Relaxed crystal structures

Y2Si (Pnma), relaxed in r2SCAN:
{"group": "Pnma", "cell": {"a": 7.742, "b": 4.376, "c": 9.049}, "sites": [["Y", "4c", 0.0321, 0.25, 0.665], ["Y", "4c", 0.1404, 0.25, 0.0637], ["Si", "4c", 0.2498, 0.25, 0.3706]]}

Y2Si (Cmcm), relaxed in PBEsol:
{"group": "Cmcm", "cell": {"a": 4.192, "b": 11.253, "c": 6.325}, "sites": [["Y", "4a", 0, 0, 0], ["Y", "4c", 0, 0.2933, 0.25], ["Si", "4c", 0, 0.6151, 0.25]]}

Y8Si11 (P-6m2), relaxed in r2SCAN:
{"group": "P-6m2", "cell": {"a": 7.931, "c": 7.832}, "sites": [["Y", "2g", 0, 0, 0.2478], ["Y", "6n", 0.5004, 0.4996, 0.2569], ["Si", "3j", 0.1724, 0.8276, 0], ["Si", "3j", 0.829, 0.171, 0], ["Si", "3k", 0.1627, 0.8373, 0.5], ["Si", "1d", "1/3", "2/3", 0.5], ["Si", "1f", "2/3", "1/3", 0.5]]}

Y5Si4 (Pnma), relaxed in r2SCAN:
{"group": "Pnma", "cell": {"a": 7.587, "b": 14.655, "c": 7.65}, "sites": [["Y", "4c", 0.2849, 0.25, -0.0015], ["Y", "8d", 0.9699, 0.1021, 0.1775], ["Y", "8d", 0.3831, 0.8838, 0.1637], ["Si", "4c", 0.175, 0.25, 0.3736], ["Si", "4c", 0.9071, 0.25, 0.8929], ["Si", "8d", 0.2219, 0.9548, 0.4714]]}
